Relaxed surfaces of NbCu3Pb10 (I4/m)

Miller indices refer to the conventional cell with roughly a = 6.7 Å, c = 28.5 Å. A slab's termination, or an adsorbate's site, needn't be the most stable one. Unless it was free, the lattice is the bulk crystal's, which may come from another functional.

A (001) slab (6 Cu, 2 Nb and 20 Pb atoms), relaxed in r2SCAN:
28
Lattice="6.9698 0 0 0 6.9698 0 0 0 26.3504" pbc="T T F"
Pb 2.327 1.254 7.459
Pb 5.716 2.327 7.459
Pb 1.254 4.643 7.459
Pb 4.643 5.716 7.459
Cu 0 0 8.846
Cu 3.485 3.485 9.219
Pb 4.617 1.123 10.255
Pb 1.123 2.353 10.255
Pb 5.847 4.617 10.255
Pb 2.353 5.847 10.255
Nb 0 0 11.835
Cu 3.485 3.485 11.876
Pb 2.406 1.153 13.175
Pb 5.817 2.406 13.175
Pb 1.153 4.564 13.175
Pb 4.564 5.817 13.175
Nb 0 0 14.515
Cu 3.485 3.485 14.475
Pb 4.617 1.123 16.095
Pb 1.123 2.353 16.095
Pb 5.847 4.617 16.095
Pb 2.353 5.847 16.095
Cu 3.485 3.485 17.131
Cu 0 0 17.505
Pb 2.327 1.254 18.892
Pb 5.716 2.327 18.892
Pb 1.254 4.643 18.892
Pb 4.643 5.716 18.892

A (001) slab with H added as an adsorbate (6 Cu, 1 H, 2 Nb and 20 Pb atoms), relaxed in r2SCAN with the first 16 atoms held:
29
Lattice="6.9698 0 0 0 6.9698 0 0 0 26.3504" pbc="T T F"
Pb 2.327 1.254 6.209
Pb 5.716 2.327 6.209
Pb 1.254 4.643 6.209
Pb 4.643 5.716 6.209
Cu 0 0 7.596
Cu 3.485 3.485 7.969
Pb 4.617 1.123 9.005
Pb 1.123 2.353 9.005
Pb 5.847 4.617 9.005
Pb 2.353 5.847 9.005
Nb 0 0 10.585
Cu 3.485 3.485 10.626
Pb 2.406 1.153 11.925
Pb 5.817 2.406 11.925
Pb 1.153 4.564 11.925
Pb 4.564 5.817 11.925
Cu 3.485 3.485 13.193
Nb 0 0 13.337
Pb 4.619 1.123 14.84
Pb 1.123 2.351 14.84
Pb 5.847 4.619 14.84
Pb 2.351 5.847 14.84
Cu 3.485 3.485 15.802
Cu 0 0 16.247
Pb 2.479 1.301 17.632
Pb 5.669 2.479 17.632
Pb 1.301 4.491 17.632
Pb 4.491 5.669 17.632
H 0 0 17.793

A (001) slab with H added as an adsorbate (6 Cu, 1 H, 2 Nb and 20 Pb atoms), relaxed in r2SCAN with the first 16 atoms held:
29
Lattice="6.9698 0 0 0 6.9698 0 0 0 26.3504" pbc="T T F"
Pb 2.327 1.254 6.209
Pb 5.716 2.327 6.209
Pb 1.254 4.643 6.209
Pb 4.643 5.716 6.209
Cu 0 0 7.596
Cu 3.485 3.485 7.969
Pb 4.617 1.123 9.005
Pb 1.123 2.353 9.005
Pb 5.847 4.617 9.005
Pb 2.353 5.847 9.005
Nb 0 0 10.585
Cu 3.485 3.485 10.626
Pb 2.406 1.153 11.925
Pb 5.817 2.406 11.925
Pb 1.153 4.564 11.925
Pb 4.564 5.817 11.925
Cu 3.492 3.498 13.144
Nb 0.023 0.017 13.292
Pb 4.606 1.092 14.786
Pb 5.943 4.626 14.824
Pb 1.148 2.308 14.909
Pb 2.299 5.871 14.906
Cu 3.559 3.515 15.677
Cu 6.868 0.038 16.196
Pb 5.36 2.265 17.638
Pb 4.232 5.651 17.554
Pb 0.868 4.95 17.912
Pb 1.639 1.17 18.13
H 1.025 6.512 19.272
